Relaxed structures from a DFT study of an N dangling bond (backed by two Si) near the interface of SiO2 on Si3N4 (model 2)

They can include metastable forms and reference structures, such as a clean host or a free molecule. Learned potentials proposed many of the starting structures, and made any amorphous part.

A periodic cell (H16N81O72Si94, charge +1), relaxed in r2SCAN:
263
Lattice="11.3 0 0 0 11.3 0 -0.2279 0.9257 25.4412" pbc="T T T"
Si 1.561 0.64 0.139
O 9.902 2.11 0.127
O 3.147 3.374 0.133
O 10.513 9.244 0.128
H 6.357 4.981 0.337
H 2.471 9.145 0.692
N 7.269 5.139 0.752
O 10.714 6.529 0.83
Si 8.745 1.25 0.901
N 2.133 5.811 0.87
H 7.63 8.978 0.875
O 2.952 0.912 0.982
N 0.372 0.143 1.247
H 2.659 6.63 1.156
N 7.002 8.265 1.208
Si 0.267 9.69 1.288
N 7.379 2.308 1.368
Si 3.136 2.456 1.474
N 1.873 9.09 1.509
N 9.623 4.204 1.573
Si 7.342 6.599 1.633
Si 7.919 3.918 1.789
H 5.695 0.4 1.931
N 1.626 2.987 2.239
Si 1.777 4.807 2.216
Si 10.228 5.724 2.174
Si 6.043 1.751 2.407
N 9.248 0.793 2.528
N 4.531 2.707 2.5
N 5.899 6.64 2.524
Si 5.902 8.324 2.527
N 8.758 6.491 2.739
Si 10.857 0.176 2.769
N 10.847 9.748 2.839
N 4.346 8.876 2.931
Si 2.719 9.316 3.01
N 0.412 5.545 3.053
H 5.364 5.983 3.057
H 10.106 9.133 3.138
H 2.894 0.378 3.265
N 7.507 4.221 3.489
N 2.815 4.875 3.589
N 2.904 10.855 3.844
Si 1.17 2.437 3.902
Si 3.843 3.506 3.949
Si 8.477 1.194 4.01
N 6.821 1.7 3.995
N 0.332 0.927 4.118
Si 8.173 5.647 4.139
N 6.503 8.927 4.093
N 2.004 8.32 4.218
H 1.04 8.624 4.347
Si 1.276 5.085 4.494
N 2.726 2.385 4.63
Si 4.848 8.798 4.603
Si 6.749 3.305 4.737
N 0.406 3.632 4.917
N 9.233 2.402 5.047
N 5.1 3.739 5.094
N 9.576 5.427 5.173
N 7.046 6.414 5.209
N 4.284 7.237 5.261
Si 7.337 8.116 5.311
N 8.842 11.207 5.267
Si 2.616 7.47 5.546
N 9.01 8.24 5.538
Si 3.432 11.122 5.483
Si 10.123 3.823 5.602
Si 0.514 0.263 5.771
N 1.812 5.947 5.81
N -0.004 9.885 5.836
N 4.364 9.785 5.893
Si 9.595 9.801 5.869
Si 5.587 6.693 6.177
N 4.376 1.073 6.256
Si 9.286 1.248 6.286
Si 2.926 2.001 6.277
N 7.414 3.759 6.288
Si 9.558 6.729 6.344
N 2.056 0.473 6.373
N 6.348 8.21 6.752
N 10.831 1.123 6.913
Si 4.918 3.831 6.852
N 11.001 7.177 7.088
N 2.006 8.077 7.117
Si 0.434 8.793 7.128
N 3.25 3.454 7.19
N 5.514 5.437 7.326
Si 1.245 6.457 7.307
Si 5.424 9.557 7.271
N 10.204 3.8 7.41
Si 7.246 5.134 7.392
N 8.599 6.162 7.649
N 6.337 10.996 7.605
N 8.338 1.411 7.694
Si 5.14 1.032 7.771
Si 7.382 2.818 7.764
N 9.365 9.796 7.766
N 5.715 2.618 7.859
H 8.854 8.93 7.985
Si 10.857 2.35 8.129
Si 7.902 11.161 8.264
N 10.764 9.561 8.415
N 1.141 2.643 8.626
Si 2.365 3.799 8.602
Si 9.325 4.835 8.582
N 1.752 5.46 8.628
N 4.649 9.376 8.747
N 7.771 4.114 8.776
H 4.084 8.525 8.893
N 4.281 0.814 9.29
H 8.026 10.876 9.654
N 10.35 1.929 9.818
N 10.084 5.297 10.036
Si 2.042 6.447 9.992
N 3.527 7.323 9.96
Si 11.052 8.891 10.047
Si 4.47 10.535 9.973
N 3.199 3.463 10.137
Si 0.704 2.194 10.24
N 1.172 7.934 10.175
H 4.385 6.874 10.256
Si 3.553 1.8 10.516
N 9.583 8.133 10.607
H 6.911 8.44 10.669
N 1.925 1.18 10.79
N 2.991 10.104 10.848
Si 2.725 8.455 10.992
N 0.122 10.218 11.048
Si 9.551 6.527 11.098
N 7.809 1.576 11.169
N 0.67 3.55 11.249
N 5.708 10.746 11.179
H 7.202 2.384 11.26
Si 9.469 2.01 11.36
Si 8.125 8.668 11.449
Si 2.248 4.036 11.492
Si 10.665 4.54 11.538
N 2.141 5.691 11.529
N 8.505 10.335 11.509
Si 1.631 10.981 11.497
O 7.976 6.324 11.641
Si 7.228 11.398 11.783
Si 10.074 10.638 12.012
N 4.371 1.662 12.106
N 9.461 3.527 12.175
N 10.365 0.986 12.421
O 4.541 5.452 12.407
N 10.649 6.074 12.378
N 3.048 7.944 12.593
Si 5.05 11.425 12.611
Si 3.144 6.27 12.797
O 2.626 3.465 12.943
O 6.953 3.977 12.922
N 8.081 8.259 13.153
N 1.49 11.201 13.245
Si 7.729 6.584 13.302
H 3.389 8.622 13.259
Si 5.639 4.804 13.415
O 4 10.546 13.441
N 6.577 11.482 13.411
Si 3.846 2.587 13.495
Si 8.49 3.905 13.529
N 10.275 10.117 13.635
Si -0.106 11.567 13.804
O 6.284 6.21 13.962
N 8.796 5.496 14.14
Si 10.329 6.29 14.107
O 4.86 3.629 14.235
O 2.776 5.86 14.316
Si 9.122 9.069 14.291
Si 2.821 11.294 14.285
O 3.347 1.511 14.583
O 8.68 2.791 14.697
O 10.003 7.763 14.769
O 0.241 5.701 14.992
Si 6.876 11.051 15.061
O 8.139 9.995 15.241
O 0.052 0.883 15.258
Si 1.762 5.586 15.551
O 5.551 10.342 15.68
O 2.824 10.552 15.713
O 7.087 1.123 15.928
O 1.883 4.073 16.121
Si 8.246 2.231 16.172
Si 4.196 10.153 16.532
O 2.148 6.658 16.698
Si 10.955 0.89 16.839
O 9.41 1.357 16.904
O 4.007 8.598 16.888
O 7.824 3.539 17.054
O 3.034 2.041 17.319
O 0.465 2.134 17.448
Si 1.788 3.055 17.378
O 9.018 5.98 17.411
O 10.664 8.11 17.539
O 0.043 10.736 17.485
Si 2.942 7.674 17.683
O 4.282 11.069 17.854
Si 7.899 4.902 17.952
O 6.409 5.577 18.06
Si 10.107 6.788 18.317
O 1.792 8.699 18.321
Si 0.242 9.293 18.252
Si 3.744 1.154 18.46
O 1.802 3.898 18.748
O 3.944 6.789 18.654
O 0.1 5.898 18.761
O 4.956 2.053 19.041
Si 5.259 5.953 19.173
O 8.478 4.565 19.422
O 2.704 0.838 19.681
Si 0.847 4.789 19.692
O 9.399 7.313 19.687
O 10.864 9.488 19.737
O 4.699 4.568 19.808
O 8.785 2.113 20.099
Si 4.96 3.066 20.307
O 10.938 3.863 20.3
Si 9.333 3.64 20.428
O 6.026 6.734 20.383
Si 9.882 8.529 20.64
O 1.9 5.424 20.752
O 6.45 11.751 20.782
Si 7.492 1.683 20.987
O 6.437 2.946 20.986
Si 2.949 1.157 21.256
O 3.746 2.597 21.312
O 8.541 9.198 21.267
O 8.925 4.001 21.945
O 10.793 7.963 21.858
O 3.987 11.352 21.86
Si 5.933 6.493 21.993
O 1.539 1.112 22.063
Si 2.682 6.024 22.06
Si 5.576 11.323 22.12
O 4.306 6.235 22.207
O 2.123 7.536 22.164
O 8.182 1.315 22.421
O 6.112 9.857 22.415
O 6.661 5.192 22.597
Si 7.531 9.104 22.55
O 1.144 9.916 22.56
O 6.895 7.614 22.724
Si 0.837 8.345 22.669
Si 0.816 11.388 23.115
Si 7.949 4.421 23.167
O 2.167 5.041 23.243
O 5.89 0.943 23.449
O 10.505 11.526 23.381
Si 7.358 1.565 23.796
O 8.4 9.797 23.77
O 7.281 3.162 23.958
O 8.927 5.163 24.226
O 0.617 7.976 24.217
Si 9.376 10.937 24.442
O 1.081 2.818 24.565
Si 1.601 4.367 24.584
O 1.533 11.593 24.573
N 0.191 5.245 25.092
N 8.269 12.183 25.121
Si 9.902 4.642 25.435
Si 0.466 6.932 25.408

A periodic cell (H16N81O72Si94, charge +1), relaxed in r2SCAN:
263
Lattice="11.3 0 0 0 11.3 0 -0.2279 0.9257 25.4412" pbc="T T T"
Si 1.513 0.665 0.131
O 9.868 2.15 0.099
O 3.103 3.405 0.118
O 10.478 9.262 0.118
H 6.338 5.042 0.295
N 7.23 5.201 0.748
H 2.412 9.173 0.672
O 10.682 6.565 0.809
H 7.576 9.031 0.834
Si 8.709 1.296 0.878
N 2.094 5.843 0.87
O 2.898 0.949 0.984
N 0.325 0.166 1.238
H 2.61 6.668 1.157
N 6.965 8.32 1.2
N 7.337 2.363 1.342
Si 0.215 9.714 1.286
Si 3.086 2.496 1.461
N 9.584 4.249 1.548
N 1.82 9.106 1.493
Si 7.306 6.656 1.631
Si 7.88 3.968 1.773
H 5.653 0.455 1.905
N 1.573 3.036 2.224
Si 1.723 4.849 2.213
Si 10.182 5.768 2.15
Si 6.003 1.805 2.385
N 9.21 0.858 2.496
N 4.479 2.752 2.484
N 5.858 6.706 2.521
Si 5.871 8.396 2.522
N 8.726 6.54 2.729
Si 10.798 0.208 2.76
N 10.801 9.781 2.838
N 4.303 8.946 2.92
N 0.353 5.581 3.048
Si 2.657 9.335 2.992
H 5.351 6.059 3.094
H 2.802 0.401 3.219
H 10.092 9.162 3.2
N 7.48 4.285 3.476
N 2.747 4.911 3.595
N 2.819 10.889 3.815
Si 1.1 2.471 3.885
Si 3.79 3.542 3.934
Si 8.446 1.248 3.988
N 6.781 1.763 3.966
N 0.269 0.963 4.109
Si 8.157 5.703 4.144
N 6.463 8.973 4.087
N 1.943 8.323 4.188
H 0.962 8.578 4.289
Si 1.199 5.104 4.492
N 2.657 2.43 4.601
Si 4.806 8.835 4.6
Si 6.71 3.359 4.716
N 0.339 3.66 4.911
N 9.158 2.476 5.054
N 5.05 3.793 5.068
N 9.545 5.482 5.203
N 7.019 6.46 5.202
N 4.244 7.241 5.177
N 8.832 11.289 5.171
Si 7.312 8.168 5.317
Si 2.587 7.465 5.499
N 8.993 8.278 5.526
Si 3.344 11.173 5.465
Si 10.067 3.862 5.629
Si 0.411 0.304 5.787
N 1.737 5.962 5.811
N 4.245 9.812 5.859
Si 9.448 9.885 5.971
N 11.201 9.941 5.951
Si 5.537 6.737 6.132
N 4.269 1.144 6.216
Si 9.185 1.279 6.295
Si 2.829 2.062 6.253
N 7.357 3.833 6.271
N 1.967 0.523 6.351
Si 9.53 6.808 6.367
N 6.247 8.259 6.691
Si 4.847 3.896 6.824
N 10.756 1.215 6.895
N 11.035 7.215 7.088
N 2.081 8.071 7.077
Si 0.53 8.835 7.131
N 3.176 3.517 7.159
Si 5.331 9.605 7.227
N 5.463 5.495 7.296
N 10.166 3.844 7.432
Si 7.208 5.218 7.382
Si 1.304 6.484 7.361
N 8.823 10.109 7.541
N 6.144 11.087 7.485
Si 5.035 1.089 7.729
N 8.19 1.484 7.651
N 8.589 6.212 7.669
N 5.619 2.686 7.829
Si 7.291 2.886 7.753
Si 10.827 2.392 8.138
Si 7.698 11.198 8.146
H 9.463 9.708 8.241
N 1.128 2.659 8.625
Si 2.363 3.808 8.629
Si 9.279 4.863 8.597
N 11.148 9.171 8.611
N 1.825 5.504 8.696
N 4.631 9.372 8.731
N 7.699 4.183 8.76
H 4.157 8.48 8.934
N 4.277 0.809 9.29
H 7.691 11.067 9.568
N 10.355 1.93 9.823
Si 4.507 10.525 9.96
N 3.223 3.427 10.145
N 10.081 5.247 10.051
Si 2.226 6.406 10.111
N 3.712 7.276 10.066
Si 0.72 2.163 10.235
Si -0.014 8.713 10.213
H 4.599 6.84 10.281
Si 3.575 1.771 10.53
N 1.382 7.824 10.516
H 7.039 8.356 10.623
N 9.731 8.071 10.723
N 1.944 1.14 10.78
N 3.085 10.064 10.919
Si 9.59 6.461 11.148
N 0.21 10.177 11.051
N 7.838 1.578 11.233
N 0.727 3.522 11.245
Si 2.939 8.397 11.152
N 5.751 10.712 11.16
Si 9.495 1.99 11.372
H 7.238 2.372 11.431
Si 8.224 8.645 11.426
N 8.567 10.316 11.425
Si 2.305 3.97 11.541
Si 10.717 4.492 11.543
Si 1.712 10.945 11.513
N 2.286 5.614 11.624
O 8.023 6.237 11.684
Si 7.277 11.359 11.742
Si 10.122 10.62 11.958
N 4.404 1.605 12.118
N 9.53 3.488 12.211
N 10.437 0.955 12.387
O 4.674 5.311 12.44
N 10.722 6.006 12.391
Si 5.101 11.366 12.604
N 3.353 7.854 12.713
Si 3.319 6.17 12.867
O 2.661 3.37 12.986
O 7.053 3.875 13.018
N 8.121 8.228 13.141
Si 7.786 6.545 13.33
N 1.547 11.16 13.259
H 3.678 8.488 13.426
N 6.636 11.406 13.389
Si 3.902 2.516 13.527
Si 5.742 4.701 13.49
O 4.068 10.496 13.469
Si 8.598 3.867 13.586
N 10.312 10.086 13.58
Si -0.062 11.529 13.783
O 6.361 6.131 14.02
Si 10.412 6.259 14.107
N 8.877 5.472 14.173
O 4.929 3.534 14.287
Si 9.177 9.034 14.266
Si 2.881 11.233 14.304
O 2.918 5.765 14.38
O 3.406 1.444 14.618
O 10.083 7.745 14.742
O 8.822 2.764 14.757
O 0.339 5.692 14.981
Si 6.936 11.009 15.043
O 0.044 0.827 15.249
O 8.211 9.963 15.23
Si 1.843 5.55 15.571
O 5.62 10.305 15.697
O 2.88 10.489 15.729
O 7.147 1.095 15.892
Si 8.302 2.19 16.196
O 1.917 4.045 16.158
Si 4.261 10.121 16.547
O 2.196 6.644 16.706
Si 10.98 0.843 16.838
O 4.07 8.571 16.926
O 9.437 1.303 16.956
O 7.845 3.497 17.067
O 3.063 2.008 17.325
O 0.495 2.089 17.434
Si 1.813 3.015 17.397
O 9.025 5.954 17.407
O 10.692 8.072 17.538
O 0.083 10.693 17.479
Si 2.98 7.657 17.698
O 4.338 11.051 17.862
Si 7.914 4.871 17.951
O 6.422 5.542 18.062
Si 10.122 6.755 18.312
O 1.821 8.672 18.331
Si 0.268 9.255 18.252
Si 3.777 1.127 18.465
O 0.107 5.849 18.743
O 3.961 6.763 18.674
O 1.81 3.84 18.779
O 4.975 2.042 19.048
Si 5.279 5.932 19.178
O 8.494 4.547 19.424
O 2.724 0.811 19.676
Si 0.855 4.76 19.695
O 9.417 7.285 19.683
O 10.875 9.46 19.73
O 4.712 4.556 19.825
O 8.792 2.097 20.107
Si 4.968 3.053 20.315
O 10.945 3.847 20.324
Si 9.34 3.625 20.438
O 6.044 6.729 20.377
Si 9.882 8.511 20.63
O 1.903 5.431 20.737
O 6.447 11.74 20.778
Si 7.493 1.668 20.985
O 6.444 2.934 20.995
Si 2.948 1.146 21.251
O 3.75 2.582 21.312
O 8.537 9.182 21.251
O 8.918 3.995 21.95
O 10.782 7.96 21.864
O 3.977 11.336 21.861
O 1.532 1.12 22.049
Si 2.674 6.041 22.045
Si 5.926 6.5 21.985
O 2.112 7.553 22.148
Si 5.567 11.31 22.113
O 4.297 6.257 22.194
O 8.172 1.306 22.424
O 6.102 9.842 22.398
Si 7.527 9.101 22.536
O 1.126 9.935 22.546
O 6.633 5.186 22.581
O 6.896 7.608 22.723
Si 0.829 8.362 22.658
Si 0.799 11.406 23.105
Si 7.923 4.423 23.153
O 2.144 5.064 23.228
O 5.874 0.932 23.44
O 10.488 11.545 23.373
Si 7.334 1.569 23.787
O 8.384 9.816 23.751
O 7.254 3.165 23.944
O 8.878 5.195 24.212
O 0.618 8.011 24.212
Si 9.353 10.96 24.429
O 1.038 2.845 24.554
Si 1.562 4.393 24.564
O 1.508 11.622 24.565
N 0.155 5.281 25.065
N 8.245 12.204 25.115
Si 9.865 4.681 25.412
Si 0.437 6.963 25.392

A periodic cell (H16N81O72Si94, charge +1), relaxed in r2SCAN:
263
Lattice="11.3 0 0 0 11.3 0 -0.2279 0.9257 25.4412" pbc="T T T"
Si 1.518 0.635 0.141
O 9.874 2.115 0.113
O 3.112 3.369 0.127
O 10.475 9.241 0.126
H 6.334 5.007 0.316
H 2.418 9.148 0.669
N 7.236 5.163 0.752
N 2.097 5.812 0.849
O 10.678 6.534 0.813
H 7.605 8.996 0.842
Si 8.716 1.262 0.895
O 2.912 0.906 0.982
H 2.622 6.629 1.141
N 6.987 8.287 1.202
N 0.335 0.132 1.253
Si 0.222 9.68 1.292
N 7.347 2.325 1.355
Si 3.101 2.449 1.466
N 1.829 9.072 1.491
N 9.587 4.213 1.558
Si 7.319 6.62 1.633
Si 7.884 3.933 1.783
H 5.673 0.408 1.917
N 1.581 2.983 2.22
Si 1.735 4.803 2.188
Si 10.19 5.731 2.156
Si 6.016 1.76 2.397
N 9.216 0.807 2.514
N 4.497 2.707 2.485
N 5.867 6.677 2.516
Si 5.893 8.366 2.523
N 8.733 6.504 2.733
Si 10.809 0.166 2.776
N 10.814 9.738 2.848
N 4.325 8.923 2.919
N 0.372 5.542 3.03
Si 2.674 9.287 2.988
H 5.355 6.033 3.087
H 10.094 9.124 3.199
H 2.658 0.352 3.273
N 7.481 4.25 3.482
N 2.77 4.87 3.561
N 2.814 10.83 3.832
Si 1.112 2.429 3.887
Si 3.806 3.507 3.927
Si 8.457 1.204 4.009
N 6.794 1.72 3.979
N 0.287 0.917 4.122
Si 8.167 5.665 4.15
N 6.485 8.94 4.093
N 1.972 8.236 4.16
H 0.98 8.452 4.245
Si 1.222 5.06 4.468
N 2.673 2.397 4.6
Si 4.828 8.803 4.594
Si 6.717 3.322 4.72
N 0.354 3.622 4.896
N 9.181 2.439 5.049
N 5.058 3.757 5.07
N 9.565 5.447 5.184
N 7.032 6.43 5.209
N 4.282 7.206 5.165
N 8.852 11.25 5.218
Si 7.329 8.135 5.328
Si 2.622 7.381 5.472
N 9.008 8.244 5.537
Si 3.356 11.136 5.47
Si 10.085 3.833 5.609
Si 0.43 0.265 5.808
N 1.791 5.882 5.793
N 4.266 9.778 5.855
Si 9.472 9.836 5.997
N 11.214 9.899 5.976
Si 5.56 6.704 6.14
N 4.295 1.103 6.22
Si 9.218 1.268 6.297
Si 2.855 2.028 6.251
N 7.361 3.788 6.275
N 1.989 0.499 6.355
Si 9.573 6.77 6.359
N 6.263 8.232 6.713
Si 4.869 3.86 6.827
N 10.777 1.18 6.913
N 2.104 7.992 7.04
N 11.035 7.189 7.101
Si 0.562 8.778 7.138
N 3.198 3.475 7.17
Si 5.336 9.582 7.228
N 5.476 5.463 7.303
Si 1.273 6.43 7.304
N 10.183 3.816 7.417
Si 7.224 5.173 7.37
N 6.156 11.049 7.544
N 8.594 6.179 7.645
N 8.844 10.018 7.591
Si 5.041 1.066 7.744
N 8.217 1.434 7.656
N 5.64 2.651 7.839
Si 7.312 2.845 7.755
Si 10.84 2.372 8.141
H 9.031 9.261 8.24
Si 7.727 11.16 8.17
N 1.131 2.651 8.642
Si 2.368 3.792 8.621
Si 9.293 4.844 8.573
N 1.821 5.483 8.668
N 0.407 9.405 8.671
N 4.542 9.402 8.704
N 7.725 4.145 8.758
H 3.873 8.639 8.771
N 4.253 0.827 9.298
H 7.722 11.022 9.592
N 10.351 1.937 9.834
N 10.098 5.272 10.017
H 4.598 6.971 10.043
N 3.649 7.316 10.036
Si 4.472 10.547 9.962
Si 2.2 6.405 10.058
N 3.216 3.447 10.153
Si -0.022 8.851 10.182
Si 0.709 2.18 10.253
Si 3.561 1.79 10.541
N 1.341 7.849 10.461
N 9.717 8.137 10.579
H 7.041 8.438 10.601
N 1.933 1.169 10.816
N 3.053 10.095 10.931
Si 9.614 6.528 11.062
Si 2.915 8.435 11.13
N 7.826 1.591 11.237
N 0.186 10.186 11.191
N 5.73 10.721 11.158
N 0.707 3.552 11.255
Si 9.484 2.014 11.376
H 7.22 2.39 11.396
Si 8.24 8.683 11.4
Si 2.286 3.992 11.533
Si 10.693 4.533 11.521
N 8.575 10.353 11.462
N 2.257 5.652 11.587
O 8.04 6.328 11.61
Si 1.683 10.98 11.562
Si 7.262 11.375 11.752
N 4.401 1.628 12.122
Si 10.107 10.666 12.053
N 9.507 3.53 12.186
N 10.709 6.073 12.345
N 10.423 1.012 12.43
O 4.635 5.358 12.413
Si 5.081 11.38 12.607
N 3.292 7.887 12.691
Si 3.282 6.202 12.85
O 2.666 3.413 12.979
O 7.034 3.935 12.96
N 8.157 8.265 13.112
Si 7.793 6.591 13.268
N 1.534 11.225 13.303
Si 5.728 4.759 13.445
H 3.599 8.531 13.405
N 6.612 11.413 13.393
Si 3.909 2.556 13.522
O 4.038 10.525 13.478
Si 8.571 3.906 13.555
N 10.27 10.184 13.692
Si -0.069 11.61 13.837
O 6.355 6.197 13.942
N 8.863 5.512 14.123
Si 10.396 6.301 14.071
O 4.932 3.594 14.262
Si 9.158 9.069 14.296
Si 2.874 11.289 14.329
O 2.88 5.797 14.36
O 3.433 1.492 14.629
O 8.77 2.805 14.733
O 10.079 7.775 14.736
O 0.315 5.707 14.943
Si 6.903 11.019 15.054
O 0.081 0.936 15.289
O 8.14 9.936 15.261
Si 1.809 5.565 15.559
O 5.578 10.339 15.708
O 2.856 10.541 15.751
O 7.129 1.113 15.884
O 1.879 4.059 16.149
Si 8.275 2.22 16.178
Si 4.229 10.146 16.566
O 2.17 6.656 16.695
Si 10.967 0.891 16.864
O 9.417 1.339 16.934
O 4.035 8.59 16.919
O 7.82 3.522 17.057
O 3.027 2.022 17.331
Si 1.788 3.044 17.408
O 9.01 5.967 17.404
O 0.461 2.13 17.506
O 10.667 8.096 17.532
O 0.056 10.724 17.48
Si 2.952 7.668 17.693
O 4.308 11.064 17.887
Si 7.895 4.888 17.952
O 6.404 5.561 18.067
Si 0.242 9.28 18.248
Si 10.102 6.776 18.308
O 1.794 8.687 18.323
Si 3.746 1.147 18.476
O 3.939 6.775 18.666
O 1.815 3.894 18.774
O 0.092 5.881 18.751
O 4.948 2.06 19.05
Si 5.258 5.945 19.182
O 8.479 4.556 19.421
O 2.697 0.834 19.689
Si 0.842 4.786 19.698
O 9.391 7.304 19.675
O 10.854 9.479 19.727
O 4.695 4.568 19.83
O 8.778 2.105 20.102
Si 4.952 3.064 20.322
O 10.933 3.859 20.309
Si 9.328 3.632 20.431
O 6.021 6.738 20.386
Si 9.871 8.52 20.629
O 1.884 5.442 20.755
O 6.437 11.747 20.777
Si 7.483 1.676 20.986
O 6.432 2.941 20.994
Si 2.937 1.154 21.264
O 3.739 2.592 21.325
O 8.531 9.185 21.262
O 10.786 7.95 21.841
O 8.913 3.995 21.946
O 3.971 11.342 21.861
Si 5.918 6.495 21.994
O 1.524 1.115 22.066
Si 2.668 6.03 22.066
Si 5.562 11.314 22.113
O 4.292 6.241 22.21
O 2.116 7.545 22.178
O 8.168 1.306 22.421
O 6.096 9.845 22.396
Si 7.517 9.098 22.543
O 1.117 9.922 22.547
O 6.639 5.186 22.585
O 6.884 7.608 22.73
Si 0.82 8.349 22.661
Si 0.792 11.39 23.113
Si 7.925 4.416 23.158
O 2.145 5.04 23.24
O 5.873 0.93 23.443
O 10.481 11.528 23.38
Si 7.336 1.561 23.792
O 8.376 9.802 23.761
O 7.254 3.157 23.947
O 8.889 5.17 24.22
O 0.582 7.989 24.208
Si 9.349 10.942 24.439
O 1.043 2.816 24.565
Si 1.568 4.363 24.577
O 1.502 11.591 24.573
N 0.158 5.248 25.076
N 8.243 12.186 25.119
Si 9.869 4.646 25.423
Si 0.43 6.936 25.39
